Relaxed surfaces of MgPdSn (F-43m)

Miller indices refer to the conventional cell with roughly a = 6.2 Å. A slab's termination, or an adsorbate's site, needn't be the most stable one. Unless it was free, the lattice is the bulk crystal's, which may come from another functional.

A (111) slab (2 Mg, 2 Pd and 2 Sn atoms), relaxed in RPBE with the first 3 atoms held:
6
Lattice="4.5412 0 0 -2.2706 3.9328 0 0 0 19.8818" pbc="T T F"
Sn 0 2.622 5.982
Pd 2.271 1.311 6.837
Mg 0 0 7.764
Sn 2.271 1.311 9.611
Pd 0 0 10.503
Mg 0 2.622 11.198

A (111) slab with H added as an adsorbate (1 H, 6 Mg, 6 Pd and 6 Sn atoms), relaxed in RPBE with the first 9 atoms held:
19
Lattice="0 7.8656 0 -6.8118 3.9328 0 0 0 19.8818" pbc="T T F"
Sn -4.541 2.622 5.982
Sn 0 2.622 5.982
Sn -2.271 6.555 5.982
Pd -2.271 1.311 6.837
Pd -4.541 5.244 6.837
Pd 0 5.244 6.837
Mg 0 0 7.764
Mg -2.271 3.933 7.764
Mg -4.541 7.866 7.764
Sn -2.229 1.287 9.615
Sn -4.575 5.238 9.579
Sn -0.012 5.276 9.579
Pd -2.283 3.92 10.469
Pd -4.536 7.883 10.469
Pd -0.029 0.017 10.763
Mg -4.57 2.639 11.288
Mg -2.292 6.531 11.25
Mg -6.802 6.585 11.25
H -6.118 3.532 12.26

A (111) slab with H added as an adsorbate (1 H, 6 Mg, 6 Pd and 6 Sn atoms), relaxed in RPBE with the first 9 atoms held:
19
Lattice="0 7.8656 0 -6.8118 3.9328 0 0 0 19.8818" pbc="T T F"
Mg -4.541 2.622 6.153
Mg 0 2.622 6.153
Mg -2.271 6.555 6.153
Pd 0 0 6.837
Pd -2.271 3.933 6.837
Pd -4.541 7.866 6.837
Sn -2.271 1.311 7.764
Sn -4.541 5.244 7.764
Sn 0 5.244 7.764
Mg -0.026 0.038 9.574
Mg -2.25 3.892 9.574
Mg -4.536 7.869 9.569
Pd -4.558 5.224 10.549
Pd -0.027 5.239 10.551
Pd -2.25 1.323 10.651
Sn -2.291 6.494 11.369
Sn -4.604 10.501 11.364
Sn -6.675 6.633 11.604
H -1.581 1.691 12.168

A (111) slab with CO added as an adsorbate (1 C, 6 Mg, 1 O, 6 Pd and 6 Sn atoms), relaxed in RPBE with the first 9 atoms held:
20
Lattice="0 7.8656 0 -6.8118 3.9328 0 0 0 19.8818" pbc="T T F"
Sn -4.541 2.622 5.982
Sn 0 2.622 5.982
Sn -2.271 6.555 5.982
Pd -2.271 1.311 6.837
Pd -4.541 5.244 6.837
Pd 0 5.244 6.837
Mg 0 0 7.764
Mg -2.271 3.933 7.764
Mg -4.541 7.866 7.764
Sn -2.22 1.281 9.588
Sn -4.592 5.214 9.588
Sn 0 5.303 9.588
Pd -2.271 3.933 10.454
Pd -4.541 7.866 10.454
Pd 0 0 10.922
Mg -4.478 2.585 11.181
Mg 0 2.695 11.181
Mg -2.334 6.518 11.181
C -6.81 3.933 12.854
O -6.809 3.932 14.022

A (111) slab (6 Mg, 6 Pd and 6 Sn atoms), relaxed in RPBE with the first 9 atoms held:
18
Lattice="0 7.8656 0 -6.8118 3.9328 0 0 0 19.8818" pbc="T T F"
Sn -4.541 2.622 5.982
Sn 0 2.622 5.982
Sn -2.271 6.555 5.982
Pd -2.271 1.311 6.837
Pd -4.541 5.244 6.837
Pd 0 5.244 6.837
Mg 0 0 7.764
Mg -2.271 3.933 7.764
Mg -4.541 7.866 7.764
Sn -2.271 1.311 9.614
Sn -4.541 5.244 9.614
Sn 0 5.244 9.614
Pd 0 0 10.516
Pd -2.271 3.933 10.517
Pd -4.541 7.866 10.517
Mg -4.541 2.622 11.256
Mg 0 2.622 11.256
Mg -2.271 6.554 11.256
